Relaxed point defects in GaTi3N2 (P63/mmc)

Each is one defect in a periodic cell, named by the atoms that it adds and removes. Nearby atoms may have rearranged, and its site needn't be the most stable one. Unless it was free, the lattice is the bulk crystal's, which may come from another functional.

One N vacancy (Ga18N35Ti54), relaxed in r2SCAN:
107
Lattice="-8.993 0 0 4.4965 -7.7881 0 0 0 18.1188" pbc="T T T"
Ti -2.997 -5.192 0.001
Ti 0 -5.193 0.004
Ti 2.997 -5.192 0.001
Ti -4.496 -2.597 0
Ti -1.499 -2.596 0.004
Ti 1.499 -2.596 0.004
Ti -5.996 0 0
Ti -2.997 0 0
Ti 0 0 0.001
N -2.998 -6.923 1.244
N 0 -6.922 1.244
N 2.998 -6.923 1.244
N -4.496 -4.327 1.244
N -1.5 -4.327 1.246
N 1.5 -4.327 1.246
N -5.996 -1.731 1.244
N -2.997 -1.731 1.244
N 0 -1.729 1.246
Ti -4.496 -6.057 2.37
Ti -1.5 -6.058 2.373
Ti 1.5 -6.058 2.373
Ti -5.994 -3.462 2.373
Ti -2.999 -3.462 2.373
Ti 0 -3.461 2.37
Ti -7.494 -0.864 2.373
Ti -4.496 -0.865 2.364
Ti -1.499 -0.864 2.373
Ga -4.496 -7.78 4.533
Ga -5.989 -5.196 4.533
Ga -3.004 -5.196 4.533
Ga 0 -5.183 4.529
Ga -4.496 -2.585 4.528
Ga -1.491 -2.601 4.529
Ga 1.491 -2.601 4.529
Ga -5.986 -0.006 4.528
Ga -3.007 -0.006 4.528
Ti -4.496 -6.057 6.721
Ti -1.499 -6.059 6.682
Ti 1.499 -6.059 6.682
Ti -5.994 -3.46 6.682
Ti -2.999 -3.46 6.682
Ti 0 -3.461 6.689
Ti -7.492 -0.865 6.682
Ti -4.496 -0.865 6.707
Ti -1.5 -0.865 6.682
N -2.996 -6.924 7.828
N 0 -6.926 7.814
N 2.996 -6.924 7.828
N -4.496 -4.324 7.828
N -1.504 -4.33 7.815
N 1.504 -4.33 7.815
N -5.992 -1.729 7.814
N -3.001 -1.729 7.814
N 0 -1.724 7.815
Ti -2.947 -5.163 9
Ti 2.947 -5.163 9
Ti 0 -0.059 9
Ti -1.51 -7.782 9.069
Ti 1.51 -7.782 9.069
Ti 0 -5.203 9.077
Ti -7.485 -2.591 9.077
Ti -4.496 -2.608 9.069
Ti -1.508 -2.591 9.077
N -1.502 -6.064 10.298
N 1.502 -6.064 10.298
N -5.988 -3.461 10.298
N -3.005 -3.461 10.298
N 0 -3.461 10.314
N -7.49 -0.859 10.298
N -4.496 -0.865 10.298
N -1.503 -0.859 10.298
Ti -2.977 -6.935 11.445
Ti 0 -6.937 11.441
Ti 2.977 -6.935 11.445
Ti -4.496 -4.303 11.445
Ti -1.523 -4.341 11.41
Ti 1.523 -4.341 11.41
Ti -5.983 -1.724 11.441
Ti -3.01 -1.724 11.441
Ti 0 -1.703 11.41
Ga -4.496 -7.775 13.591
Ga -1.504 -7.785 13.594
Ga 1.504 -7.785 13.594
Ga -5.984 -5.199 13.591
Ga -3.009 -5.199 13.591
Ga 0 -5.189 13.585
Ga -4.496 -2.602 13.594
Ga -1.496 -2.597 13.585
Ga 1.496 -2.597 13.585
Ti -2.997 -6.923 15.749
Ti 2.997 -6.923 15.749
Ti -4.496 -4.326 15.749
Ti 0 -6.919 15.751
Ti -1.497 -4.325 15.753
Ti 1.497 -4.325 15.753
Ti -5.999 -1.733 15.751
Ti -2.994 -1.733 15.751
Ti 0 -1.733 15.753
N -4.496 -6.057 16.875
N -1.499 -6.057 16.876
N 1.499 -6.057 16.876
N -5.996 -3.462 16.876
N -2.997 -3.462 16.876
N 0 -3.461 16.879
N -7.495 -0.866 16.876
N -4.496 -0.865 16.872
N -1.498 -0.866 16.876
